Relaxed structures from a DFT study of interstitial C at the Σ5 (310)[001] symmetric tilt grain boundary in fluorite NiSi2

They can include metastable forms and reference structures, such as a clean host or a free molecule. Learned potentials proposed many of the starting structures, and made any amorphous part.

A periodic cell (1 C, 56 Ni and 112 Si atoms), relaxed in r2SCAN with the first 26 atoms held:
169
Lattice="5.3861 8.5162 0 -5.3861 8.5162 0 0 0 24.5604" pbc="T T T"
Ni -2.555 5.174 0.981
Ni 2.831 5.174 0.981
Si -3.897 9 1.099
Si 1.489 9.001 1.099
Si -1.43 9.138 1.162
Si 3.956 9.138 1.162
Ni 0.074 2.162 1.95
Ni 0.074 10.678 1.95
Ni -0.148 6.167 22.592
Ni -0.148 14.683 22.592
Si -3.992 10.443 22.722
Si 1.394 10.443 22.722
Si -1.388 10.543 22.737
Si 3.998 10.544 22.737
Si -1.474 4.523 23.595
Si -1.474 13.039 23.595
Si 1.407 4.787 23.678
Ni -2.56 8.873 23.684
Ni 2.826 8.874 23.684
Si 1.407 13.303 23.678
Ni -4.142 7.049 24.383
Si -1.248 7.027 24.362
Ni 1.244 7.049 24.383
Si 4.138 7.027 24.362
Si 0.133 2.947 24.469
Si 0.133 11.463 24.469
Si -3.971 6.632 2.025
Si 1.421 6.635 2.025
Si -1.307 6.662 2.135
Si 4.081 6.659 2.137
Si -1.309 3.977 2.627
Si 1.457 3.989 2.63
Si -1.311 12.493 2.628
Si 1.458 12.505 2.632
Ni -2.631 8.298 3.013
Ni 2.765 8.295 3.025
Ni 0.065 5.699 3.64
Si -4 9.988 3.691
Si -1.271 10.005 3.698
Si 1.389 9.988 3.687
Si 4.124 10.004 3.706
Ni 0.064 14.213 3.651
Ni -2.641 11.696 4.488
Ni 2.748 11.698 4.497
Si -4.007 7.395 4.572
Si -1.281 7.396 4.613
Si 1.379 7.387 4.578
Si 4.11 7.395 4.63
Si 1.394 4.832 5.31
Si -1.298 4.851 5.305
Si -1.305 13.356 5.312
Si 1.395 13.351 5.319
Ni 0.062 0.587 5.43
Ni 0.05 9.097 5.407
Si -1.325 2.271 6.196
Si 1.425 2.284 6.196
Ni -2.664 6.519 6.248
Si -1.319 10.788 6.19
Si 1.403 10.794 6.181
Ni 2.716 6.502 6.265
Ni 0.041 3.98 6.989
Ni 0.031 12.479 6.992
Si -4.008 8.213 7.101
Si -1.304 8.223 7.09
Si 1.354 8.199 7.085
Si 4.07 8.216 7.088
Si -1.317 5.637 7.897
Si 1.366 5.628 7.929
Ni -2.621 9.9 7.908
Ni 2.705 9.877 7.882
Si -1.328 14.122 7.911
Si 1.356 14.153 7.885
Si -1.35 3.104 8.64
Si 1.375 3.067 8.688
Si -1.275 11.595 8.725
Si 1.379 11.598 8.681
Ni -0.011 7.34 8.757
Ni -0.017 15.831 8.752
Ni -2.678 4.748 9.53
Ni 2.72 4.717 9.599
Si -4.004 9.01 9.566
Si 1.344 9.016 9.596
Si 3.952 9.004 9.714
Si -1.343 9.101 9.797
Ni -0.026 2.212 10.195
Si 1.332 6.43 10.445
Si -4.007 6.451 10.414
Si -1.392 6.471 10.43
Si 3.967 6.5 10.444
Ni 0.137 10.799 10.382
Si -1.445 3.696 11.323
Si 1.378 3.791 11.261
Ni -2.765 8.068 11.345
Si -1.334 12.339 11.345
Si 1.413 12.511 11.319
Ni 2.53 8.06 11.385
Si -4.566 9.547 12.013
Ni 3.972 9.94 12.049
Si 1.487 10.046 12.03
Ni -1.617 10.182 12.061
Si -0.079 5.466 12.193
Si -0.074 14.161 12.217
C -3.463 10.945 12.446
Ni 2.588 11.891 13.25
Si -1.431 8.091 13.349
Si 1.409 7.924 13.444
Si 3.884 7.998 13.368
Si -3.849 7.848 13.479
Ni -2.464 12.139 13.55
Ni -0.04 6.345 14.223
Si -1.25 10.367 14.322
Si 3.989 10.406 14.269
Si -3.925 10.535 14.318
Ni 0.008 14.921 14.265
Si 1.321 10.38 14.397
Si -1.432 4.549 14.897
Si 1.356 13.072 14.916
Si 1.402 4.61 15.022
Si -1.282 13.159 15.108
Ni 2.646 8.745 15.286
Ni -2.719 8.835 15.273
Ni -0.014 2.828 15.85
Si 1.28 7.048 15.996
Si -4.071 7.114 16.007
Si -1.378 7.071 15.951
Si 4.027 7.077 15.988
Ni 0.017 11.352 15.989
Ni -2.736 5.365 16.766
Si 4.038 9.658 16.835
Ni 2.664 5.389 16.859
Si -4.103 9.646 16.884
Si 1.305 9.626 16.912
Si -1.352 9.67 16.876
Si -1.378 3.679 17.554
Si 1.312 3.677 17.587
Si -1.388 12.194 17.62
Si 1.347 12.2 17.637
Ni -0.067 7.926 17.704
Ni -0.056 16.451 17.718
Si -1.422 6.229 18.489
Si 1.3 6.245 18.52
Ni -2.734 10.512 18.541
Ni 2.694 10.507 18.535
Si 1.307 14.743 18.485
Si -1.414 14.771 18.539
Ni -0.055 4.514 19.259
Ni -0.048 13.041 19.285
Si -4.087 8.8 19.388
Si -1.405 8.79 19.387
Si 1.302 8.8 19.379
Si 3.995 8.789 19.401
Si -1.367 2.844 20.204
Si 1.285 2.85 20.192
Ni -2.783 7.101 20.203
Ni 2.598 7.119 20.234
Si -1.38 11.366 20.201
Si 1.299 11.367 20.184
Si -1.43 5.37 20.958
Si 1.263 5.373 20.994
Ni -0.023 9.659 21.041
Si -1.433 13.891 20.971
Si 1.272 13.889 21.005
Ni -0.018 1.135 21.06
Ni -2.768 12.228 21.839
Ni 2.625 12.223 21.838
Si -1.4 7.958 21.876
Si 3.987 7.96 21.889
Si -4.068 7.908 22.084
Si 1.314 7.915 22.094

A slab (1 C, 56 Ni and 112 Si atoms), relaxed in r2SCAN with the first 26 atoms held:
169
Lattice="5.3861 8.5162 0 -5.3861 8.5162 0 0 0 37.64" pbc="T T F"
Ni -0.23 6.217 18.13
Ni -0.23 14.733 18.13
Si -4.056 10.479 18.212
Si 1.33 10.479 18.212
Si -1.439 10.577 18.234
Si 3.947 10.577 18.234
Si -1.525 4.531 19.101
Si -1.525 13.046 19.101
Si 1.354 4.805 19.171
Ni -2.628 8.946 19.198
Ni 2.758 8.946 19.198
Si 1.354 13.321 19.171
Ni -4.043 7.02 19.839
Si -1.496 6.996 19.829
Ni 1.343 7.019 19.839
Si 3.89 6.996 19.829
Si 0.082 2.97 19.974
Si 0.082 11.487 19.974
Ni -2.606 5.163 21.07
Ni 2.78 5.162 21.07
Si -3.947 8.991 21.174
Si 1.439 8.991 21.174
Si -1.452 9.127 21.224
Si 3.934 9.127 21.224
Ni 0.034 2.175 22.011
Ni 0.034 10.691 22.011
Si 2.555 4.039 6.529
Si 2.473 12.767 6.674
Si 1.997 10.495 7.32
Si 0.885 2.708 7.461
Si -0.871 11.695 7.6
Si -0.885 4.393 7.908
Ni 4.198 9.894 7.851
Si 1.371 5.461 8.105
Si 0.744 13.431 8.075
Ni 0.014 9.612 8.164
C 0.655 1.054 8.307
Si 1.273 7.823 8.825
Si 3.729 7.899 8.787
Si -3.944 7.957 8.844
Si -1.512 7.953 8.856
Ni 2.586 12.094 9.047
Ni -2.817 12.192 9.009
Ni -0.198 6.132 9.716
Si -1.438 10.458 9.748
Ni -0.048 14.912 9.66
Si 3.795 10.408 9.93
Si -4.064 10.467 9.865
Si 1.207 10.467 9.862
Si -1.431 13.146 10.528
Si -1.472 4.482 10.627
Si 1.205 4.508 10.62
Si 1.186 13.093 10.565
Ni 2.507 8.699 10.73
Ni -2.755 8.818 10.76
Si 1.147 7.023 11.429
Si -4.162 7.117 11.431
Si -1.469 7.058 11.393
Si 3.95 7.066 11.403
Ni -0.123 2.741 11.495
Ni -0.132 11.386 11.503
Ni -2.834 5.388 12.31
Ni 2.558 5.39 12.316
Si 1.186 9.635 12.345
Si -4.149 9.608 12.381
Si 3.9 9.58 12.359
Si -1.447 9.686 12.373
Si -1.487 3.668 13.132
Si 1.231 3.663 13.14
Si -1.497 12.207 13.141
Ni -0.159 7.923 13.155
Si 1.232 12.205 13.161
Ni -0.136 16.426 13.173
Si -1.513 6.256 14.011
Si 1.22 6.263 14.005
Si 3.877 6.251 14.014
Ni 2.566 10.492 14.022
Si 1.221 14.761 14.011
Ni -2.815 10.509 14.062
Ni -0.135 4.543 14.783
Ni -0.137 13.058 14.807
Si -4.18 8.802 14.872
Si -1.473 8.797 14.877
Si 1.202 8.794 14.861
Si 3.918 8.796 14.883
Si -1.458 2.856 15.691
Si 1.207 2.869 15.706
Ni -2.864 7.134 15.728
Ni 2.525 7.136 15.73
Si -1.455 11.38 15.706
Si 1.21 11.376 15.692
Ni -0.099 1.155 16.547
Si -1.498 5.408 16.479
Si 1.18 5.408 16.515
Ni -0.096 9.665 16.541
Si -1.503 13.925 16.488
Si 1.182 13.924 16.522
Ni -2.834 12.259 17.338
Ni 2.556 12.253 17.326
Si -1.474 7.995 17.391
Si 3.912 7.996 17.393
Si -4.136 7.939 17.602
Si 1.251 7.94 17.602
Si -4.004 6.657 22.082
Si 1.383 6.656 22.082
Si -1.302 6.675 22.176
Si 4.084 6.675 22.176
Si -1.336 3.992 22.71
Si 1.429 3.996 22.71
Si -1.336 12.508 22.71
Si 1.429 12.513 22.71
Ni -2.646 8.306 23.074
Ni 2.74 8.307 23.074
Ni 0.05 5.702 23.704
Si -4.003 10.02 23.745
Si 1.383 10.02 23.746
Ni 0.05 14.218 23.705
Si -1.296 10.024 23.768
Si 4.09 10.024 23.768
Si -4.014 7.399 24.64
Si 1.372 7.399 24.641
Ni -2.652 11.718 24.56
Ni 2.735 11.719 24.56
Si -1.278 7.413 24.668
Si 4.107 7.412 24.668
Ni 0.054 0.622 25.442
Si 1.382 4.849 25.398
Si -1.29 4.851 25.392
Ni 0.054 9.139 25.443
Si -1.29 13.367 25.392
Si 1.382 13.365 25.398
Si -1.314 2.313 26.279
Si 1.407 2.313 26.28
Ni -2.649 6.515 26.29
Ni 2.737 6.515 26.29
Si -1.314 10.829 26.28
Si 1.407 10.83 26.28
Ni 0.044 3.988 27.087
Si -3.963 8.264 27.103
Si -1.329 8.264 27.104
Si 1.423 8.264 27.103
Si 4.057 8.264 27.103
Ni 0.044 12.504 27.087
Ni -2.644 9.94 27.924
Ni 2.743 9.94 27.924
Si -1.293 5.668 27.983
Si 1.383 5.668 27.982
Si -1.294 14.184 27.983
Si 1.383 14.184 27.982
Ni 0.044 7.409 28.638
Ni 0.044 15.925 28.638
Si -1.334 3.154 28.884
Si 1.425 3.151 28.878
Si -1.334 11.67 28.884
Si 1.426 11.668 28.878
Ni -2.65 4.889 29.619
Ni 2.736 4.888 29.619
Si -3.997 9.031 29.715
Si -1.296 9.033 29.721
Si 1.389 9.031 29.714
Si 4.09 9.033 29.72
Ni 0.048 2.18 30.316
Ni 0.048 10.696 30.316
Si -1.156 6.486 30.468
Si 1.247 6.484 30.469
Si -1.157 15.002 30.468
Si 1.246 15 30.468
Ni -2.649 7.994 31.139
Ni 2.737 7.996 31.139

A slab (56 Ni and 112 Si atoms), relaxed in r2SCAN with the first 26 atoms held:
168
Lattice="5.3861 8.5162 0 -5.3861 8.5162 0 0 0 37.64" pbc="T T F"
Ni -0.23 6.217 18.13
Ni -0.23 14.733 18.13
Si -4.056 10.479 18.212
Si 1.33 10.479 18.212
Si -1.439 10.577 18.234
Si 3.947 10.577 18.234
Si -1.525 4.531 19.101
Si -1.525 13.046 19.101
Si 1.354 4.805 19.171
Ni -2.628 8.946 19.198
Ni 2.758 8.946 19.198
Si 1.354 13.321 19.171
Ni -4.043 7.02 19.839
Si -1.496 6.996 19.829
Ni 1.343 7.019 19.839
Si 3.89 6.996 19.829
Si 0.082 2.97 19.974
Si 0.082 11.487 19.974
Ni -2.606 5.163 21.07
Ni 2.78 5.162 21.07
Si -3.947 8.991 21.174
Si 1.439 8.991 21.174
Si -1.452 9.127 21.224
Si 3.934 9.127 21.224
Ni 0.034 2.175 22.011
Ni 0.034 10.691 22.011
Si 2.494 4.106 6.54
Si 2.521 13.026 6.634
Si 1.411 11.002 7.283
Si 0.715 2.868 7.475
Si -0.952 11.733 7.626
Si -0.926 4.598 8.027
Si 0.736 13.468 8.079
Si 1.45 5.489 8.161
Ni -0.058 9.574 8.185
Ni -0.093 0.916 8.271
Si 1.354 7.884 8.829
Si -3.982 7.873 8.905
Si -1.553 7.913 8.861
Si 3.813 7.864 8.941
Ni -2.835 12.142 9.028
Ni 2.558 12.078 9.007
Ni -0.161 6.17 9.701
Si 3.88 10.342 9.753
Si -4.153 10.4 9.776
Si -1.454 10.422 9.773
Si 1.239 10.424 9.843
Ni -0.069 14.751 9.79
Si -1.462 4.466 10.587
Si 1.2 4.493 10.631
Si 1.217 13.01 10.605
Si -1.46 13.056 10.594
Ni 2.498 8.713 10.755
Ni -2.786 8.811 10.764
Si 1.153 7.024 11.447
Si 3.924 7.043 11.425
Si -4.156 7.084 11.441
Si -1.454 7.063 11.399
Ni -0.136 2.763 11.495
Ni -0.119 11.317 11.518
Ni -2.8 5.381 12.306
Ni 2.545 5.376 12.338
Si 3.895 9.606 12.325
Si -4.167 9.624 12.365
Si -1.462 9.646 12.375
Si 1.195 9.606 12.376
Si -1.48 3.66 13.143
Si -1.49 12.19 13.14
Si 1.242 12.195 13.147
Si 1.218 3.654 13.153
Ni -0.163 7.899 13.18
Ni -0.143 16.43 13.163
Si -1.508 6.238 14.023
Si 1.216 6.247 14.022
Si 3.878 6.248 14.016
Ni 2.572 10.497 14.037
Si 1.224 14.762 13.998
Ni -2.817 10.505 14.06
Ni -0.135 4.53 14.809
Ni -0.128 13.056 14.796
Si -4.185 8.799 14.863
Si -1.479 8.792 14.882
Si 1.202 8.793 14.861
Si 3.921 8.797 14.873
Si -1.458 2.849 15.701
Si 1.211 2.862 15.71
Ni -2.87 7.131 15.726
Ni 2.528 7.138 15.731
Si -1.453 11.377 15.7
Si 1.21 11.378 15.696
Ni -0.096 1.148 16.547
Si -1.503 5.406 16.485
Si 1.184 5.407 16.52
Ni -0.097 9.665 16.541
Si -1.496 13.926 16.482
Si 1.18 13.922 16.52
Ni -2.827 12.26 17.336
Ni 2.553 12.253 17.332
Si -1.476 7.994 17.389
Si 3.912 7.995 17.392
Si -4.138 7.937 17.6
Si 1.252 7.94 17.602
Si -4.003 6.657 22.083
Si 1.383 6.657 22.082
Si -1.302 6.675 22.177
Si 4.083 6.674 22.176
Si -1.335 3.992 22.71
Si 1.429 3.997 22.71
Si -1.336 12.507 22.71
Si 1.429 12.513 22.71
Ni -2.645 8.307 23.074
Ni 2.741 8.307 23.074
Ni 0.05 5.702 23.705
Si -4.003 10.02 23.746
Si 1.383 10.021 23.746
Ni 0.05 14.219 23.704
Si -1.295 10.024 23.768
Si 4.09 10.025 23.768
Si -4.013 7.4 24.64
Si 1.373 7.399 24.641
Ni -2.651 11.719 24.561
Ni 2.735 11.719 24.561
Si -1.278 7.413 24.668
Si 4.108 7.412 24.668
Ni 0.054 0.622 25.442
Si 1.382 4.849 25.398
Si -1.289 4.851 25.393
Ni 0.055 9.139 25.443
Si -1.29 13.367 25.392
Si 1.382 13.366 25.398
Si -1.313 2.313 26.28
Si 1.408 2.314 26.28
Ni -2.649 6.516 26.29
Ni 2.737 6.515 26.29
Si -1.313 10.829 26.279
Si 1.408 10.83 26.28
Ni 0.044 3.988 27.087
Si -3.963 8.264 27.103
Si -1.329 8.265 27.104
Si 1.424 8.264 27.103
Si 4.058 8.264 27.104
Ni 0.044 12.504 27.087
Ni -2.643 9.94 27.924
Ni 2.744 9.94 27.924
Si -1.293 5.668 27.983
Si 1.383 5.668 27.982
Si -1.293 14.185 27.983
Si 1.383 14.184 27.982
Ni 0.045 7.409 28.638
Ni 0.045 15.925 28.638
Si -1.333 3.154 28.884
Si 1.426 3.152 28.878
Si -1.333 11.671 28.884
Si 1.426 11.668 28.878
Ni -2.649 4.889 29.619
Ni 2.737 4.889 29.619
Si -3.996 9.032 29.714
Si -1.296 9.033 29.721
Si 1.39 9.031 29.714
Si 4.09 9.033 29.721
Ni 0.049 2.18 30.316
Ni 0.049 10.696 30.316
Si -1.157 6.486 30.468
Si 1.247 6.484 30.469
Si -1.156 15.003 30.468
Si 1.247 15.001 30.469
Ni -2.648 7.996 31.139
Ni 2.738 7.995 31.139

A slab (1 C, 56 Ni and 112 Si atoms), relaxed in r2SCAN with the first 26 atoms held:
169
Lattice="5.3861 8.5162 0 -5.3861 8.5162 0 0 0 37.64" pbc="T T F"
Ni -0.23 6.217 18.13
Ni -0.23 14.733 18.13
Si -4.056 10.479 18.212
Si 1.33 10.479 18.212
Si -1.439 10.577 18.234
Si 3.947 10.577 18.234
Si -1.525 4.531 19.101
Si -1.525 13.046 19.101
Si 1.354 4.805 19.171
Ni -2.628 8.946 19.198
Ni 2.758 8.946 19.198
Si 1.354 13.321 19.171
Ni -4.043 7.02 19.839
Si -1.496 6.996 19.829
Ni 1.343 7.019 19.839
Si 3.89 6.996 19.829
Si 0.082 2.97 19.974
Si 0.082 11.487 19.974
Ni -2.606 5.163 21.07
Ni 2.78 5.162 21.07
Si -3.947 8.991 21.174
Si 1.439 8.991 21.174
Si -1.452 9.127 21.224
Si 3.934 9.127 21.224
Ni 0.034 2.175 22.011
Ni 0.034 10.691 22.011
Si 2.509 12.681 6.579
Si 2.515 4.248 6.729
Si -3.288 10.468 7.439
Si 0.751 11.496 7.546
Si -0.929 3.219 7.612
C -1.787 9.416 7.826
Si 0.712 4.916 8.081
Si -0.959 13.138 8.052
Ni 0.012 1.154 8.155
Ni 0.016 9.491 8.204
Si 1.523 14.098 8.202
Si -1.787 7.772 8.741
Si -4.22 7.912 8.923
Si 1.499 7.942 8.856
Si 3.892 7.983 8.862
Ni -2.863 12.138 9.095
Ni 2.576 12.208 9.051
Ni -0.096 6.419 9.649
Si -1.599 10.337 9.672
Ni -0.185 14.683 9.697
Si 1.301 10.425 9.782
Si 3.951 10.481 9.763
Si 1.206 1.953 9.902
Si -1.438 4.633 10.559
Si 1.152 4.602 10.59
Si -1.47 13.002 10.616
Si 1.192 13.021 10.64
Ni -2.906 8.687 10.741
Ni 2.658 8.831 10.765
Si -1.457 7.069 11.428
Si 1.223 7.129 11.394
Si 3.931 7.068 11.412
Ni -0.135 2.873 11.537
Si -4.245 7.01 11.466
Ni -0.141 11.251 11.455
Ni -2.836 5.382 12.345
Ni 2.552 5.413 12.308
Si -1.494 9.586 12.302
Si -4.201 9.641 12.367
Si 1.228 9.621 12.351
Si 3.939 9.685 12.386
Si -1.493 12.178 13.102
Si 1.214 12.162 13.132
Si -1.507 3.688 13.164
Si 1.243 3.702 13.163
Ni -0.133 7.914 13.164
Ni -0.156 16.439 13.18
Si -1.505 6.256 14.019
Si 1.219 6.255 14.014
Si 3.867 6.26 14.017
Ni -2.811 10.499 14.022
Si 1.219 14.776 14.024
Ni 2.559 10.504 14.064
Ni -0.133 4.547 14.81
Ni -0.146 13.053 14.772
Si -4.178 8.801 14.863
Si -1.464 8.801 14.867
Si 1.2 8.799 14.866
Si 3.905 8.797 14.886
Si -1.458 2.866 15.702
Si 1.213 2.864 15.691
Ni -2.855 7.142 15.733
Ni 2.519 7.135 15.738
Si -1.459 11.368 15.69
Si 1.201 11.385 15.704
Ni -0.096 1.155 16.538
Si -1.501 5.412 16.489
Si 1.183 5.409 16.526
Ni -0.1 9.669 16.547
Si -1.501 13.921 16.477
Si 1.179 13.924 16.51
Ni -2.829 12.252 17.329
Ni 2.55 12.261 17.335
Si -1.472 7.997 17.393
Si 3.913 7.999 17.392
Si -4.134 7.942 17.601
Si 1.246 7.939 17.601
Si -4.003 6.657 22.083
Si 1.383 6.657 22.082
Si -1.302 6.674 22.177
Si 4.085 6.673 22.176
Si -1.335 3.992 22.71
Si 1.429 3.997 22.711
Si -1.335 12.508 22.71
Si 1.43 12.513 22.71
Ni -2.645 8.307 23.074
Ni 2.742 8.306 23.073
Ni 0.05 5.703 23.705
Si -4.002 10.021 23.746
Si 1.384 10.02 23.745
Ni 0.051 14.219 23.705
Si -1.295 10.025 23.769
Si 4.092 10.024 23.769
Si -4.012 7.399 24.641
Si 1.374 7.399 24.64
Ni -2.65 11.719 24.561
Ni 2.736 11.718 24.56
Si -1.278 7.413 24.668
Si 4.109 7.413 24.669
Ni 0.055 0.622 25.443
Si 1.383 4.849 25.398
Si -1.289 4.851 25.393
Ni 0.055 9.138 25.442
Si -1.289 13.368 25.393
Si 1.383 13.365 25.398
Si -1.312 2.313 26.28
Si 1.409 2.314 26.28
Ni -2.648 6.515 26.29
Ni 2.738 6.516 26.29
Si -1.312 10.829 26.28
Si 1.409 10.83 26.28
Ni 0.045 3.988 27.087
Si -3.961 8.264 27.104
Si -1.327 8.264 27.104
Si 1.425 8.264 27.103
Si 4.058 8.265 27.104
Ni 0.046 12.504 27.087
Ni -2.641 9.94 27.925
Ni 2.744 9.941 27.924
Si -1.292 5.669 27.983
Si 1.384 5.668 27.982
Si -1.292 14.185 27.983
Si 1.384 14.184 27.983
Ni 0.046 7.409 28.638
Ni 0.045 15.925 28.639
Si -1.332 3.155 28.885
Si 1.427 3.151 28.878
Si -1.332 11.67 28.885
Si 1.427 11.668 28.879
Ni -2.648 4.889 29.62
Ni 2.738 4.889 29.619
Si -3.995 9.031 29.715
Si -1.295 9.033 29.722
Si 1.391 9.032 29.715
Si 4.091 9.034 29.721
Ni 0.05 2.18 30.316
Ni 0.05 10.697 30.317
Si -1.154 6.487 30.468
Si 1.249 6.485 30.469
Si -1.156 15.003 30.468
Si 1.247 15 30.469
Ni -2.647 7.994 31.14
Ni 2.739 7.997 31.14

A slab (1 C, 56 Ni and 112 Si atoms), relaxed in r2SCAN with the first 26 atoms held:
169
Lattice="5.3861 8.5162 0 -5.3861 8.5162 0 0 0 37.64" pbc="T T F"
Ni -0.23 6.217 18.13
Ni -0.23 14.733 18.13
Si -4.056 10.479 18.212
Si 1.33 10.479 18.212
Si -1.439 10.577 18.234
Si 3.947 10.577 18.234
Si -1.525 4.531 19.101
Si -1.525 13.046 19.101
Si 1.354 4.805 19.171
Ni -2.628 8.946 19.198
Ni 2.758 8.946 19.198
Si 1.354 13.321 19.171
Ni -4.043 7.02 19.839
Si -1.496 6.996 19.829
Ni 1.343 7.019 19.839
Si 3.89 6.996 19.829
Si 0.082 2.97 19.974
Si 0.082 11.487 19.974
Ni -2.606 5.163 21.07
Ni 2.78 5.162 21.07
Si -3.947 8.991 21.174
Si 1.439 8.991 21.174
Si -1.452 9.127 21.224
Si 3.934 9.127 21.224
Ni 0.034 2.175 22.011
Ni 0.034 10.691 22.011
Si 2.513 12.632 6.461
C -2.55 11.882 6.842
Si 2.77 5.24 7.069
Si 1.386 10.749 7.248
Si 1.312 2.448 7.285
Si -0.926 11.445 7.539
Si -0.96 3.242 7.62
Si 0.746 13.323 7.974
Si 0.663 5.032 8.125
Ni -0.071 1.005 8.19
Ni -0.096 9.443 8.261
Si 3.788 7.819 8.836
Si -1.597 7.84 8.918
Si -4.022 7.868 8.898
Si 1.33 7.816 8.976
Ni 2.516 11.991 8.967
Ni -2.825 12.123 8.951
Ni -0.042 14.71 9.714
Si -4.146 10.406 9.82
Si -1.466 10.388 9.807
Si 3.932 10.362 9.774
Ni -0.144 6.215 9.859
Si 1.241 10.339 9.853
Si -1.446 13.041 10.543
Si -1.515 4.5 10.558
Si 1.213 4.487 10.599
Si 1.231 12.988 10.569
Ni 2.599 8.75 10.787
Ni -2.827 8.801 10.779
Si 3.964 7.025 11.378
Si -4.182 7.056 11.425
Ni -0.126 2.791 11.488
Si -1.484 7.069 11.462
Si 1.202 7.061 11.484
Ni -0.113 11.296 11.504
Ni -2.846 5.378 12.33
Ni 2.581 5.366 12.3
Si -4.185 9.624 12.383
Si -1.465 9.636 12.376
Si 1.224 9.611 12.378
Si 3.934 9.63 12.368
Si -1.486 3.679 13.12
Si 1.231 3.67 13.14
Si -1.478 12.181 13.129
Ni -0.146 7.925 13.201
Si 1.227 12.186 13.154
Ni -0.142 16.415 13.169
Si -1.509 6.244 14.017
Si 1.229 6.241 13.997
Si 3.884 6.239 14.012
Ni 2.578 10.51 14.047
Si 1.213 14.753 14.014
Ni -2.819 10.507 14.055
Ni -0.129 4.538 14.791
Ni -0.141 13.043 14.807
Si -4.18 8.793 14.863
Si -1.474 8.801 14.893
Si 1.212 8.807 14.879
Si 3.916 8.793 14.874
Si -1.45 2.861 15.698
Si 1.208 2.866 15.705
Ni -2.863 7.131 15.727
Ni 2.525 7.131 15.721
Si -1.46 11.372 15.706
Si 1.211 11.377 15.702
Ni -0.096 1.147 16.541
Si -1.496 5.406 16.48
Si 1.181 5.405 16.518
Si -1.502 13.923 16.485
Si 1.18 13.92 16.52
Ni -0.096 9.668 16.553
Ni -2.834 12.258 17.339
Ni 2.558 12.256 17.332
Si -1.474 7.993 17.392
Si 3.912 7.993 17.389
Si -4.137 7.938 17.601
Si 1.251 7.937 17.599
Si -4.003 6.657 22.082
Si 1.383 6.656 22.082
Si -1.303 6.675 22.177
Si 4.083 6.675 22.176
Si -1.336 3.991 22.71
Si 1.429 3.997 22.709
Si -1.336 12.508 22.71
Si 1.429 12.513 22.71
Ni -2.646 8.307 23.074
Ni 2.74 8.307 23.073
Ni 0.049 5.702 23.704
Si -4.004 10.02 23.745
Si 1.382 10.02 23.746
Ni 0.049 14.219 23.704
Si -1.296 10.025 23.768
Si 4.09 10.025 23.768
Si -4.014 7.399 24.64
Si 1.372 7.399 24.64
Ni -2.652 11.719 24.56
Ni 2.734 11.719 24.56
Si -1.279 7.412 24.668
Si 4.107 7.412 24.668
Ni 0.053 0.622 25.442
Si 1.381 4.849 25.397
Si -1.291 4.851 25.392
Ni 0.053 9.138 25.443
Si -1.291 13.367 25.392
Si 1.381 13.365 25.397
Si -1.315 2.313 26.279
Si 1.407 2.313 26.279
Ni -2.65 6.515 26.289
Ni 2.736 6.515 26.289
Si -1.315 10.829 26.279
Si 1.407 10.83 26.279
Ni 0.043 3.987 27.086
Si -3.964 8.263 27.103
Si -1.33 8.264 27.103
Si 1.422 8.264 27.103
Si 4.056 8.264 27.103
Ni 0.043 12.504 27.086
Ni -2.644 9.939 27.924
Ni 2.742 9.94 27.924
Si -1.294 5.668 27.982
Si 1.382 5.667 27.982
Si -1.294 14.184 27.982
Si 1.382 14.184 27.982
Ni 0.043 7.408 28.638
Ni 0.043 15.924 28.637
Si -1.335 3.154 28.884
Si 1.425 3.151 28.878
Si -1.334 11.67 28.884
Si 1.425 11.667 28.878
Ni -2.65 4.888 29.619
Ni 2.736 4.888 29.618
Si -3.998 9.031 29.714
Si -1.297 9.032 29.72
Si 1.388 9.031 29.714
Si 4.089 9.033 29.72
Ni 0.047 2.18 30.316
Ni 0.047 10.696 30.316
Si -1.157 6.486 30.468
Si 1.246 6.484 30.468
Si -1.159 15.002 30.467
Si 1.245 15 30.468
Ni -2.65 7.994 31.139
Ni 2.736 7.996 31.139
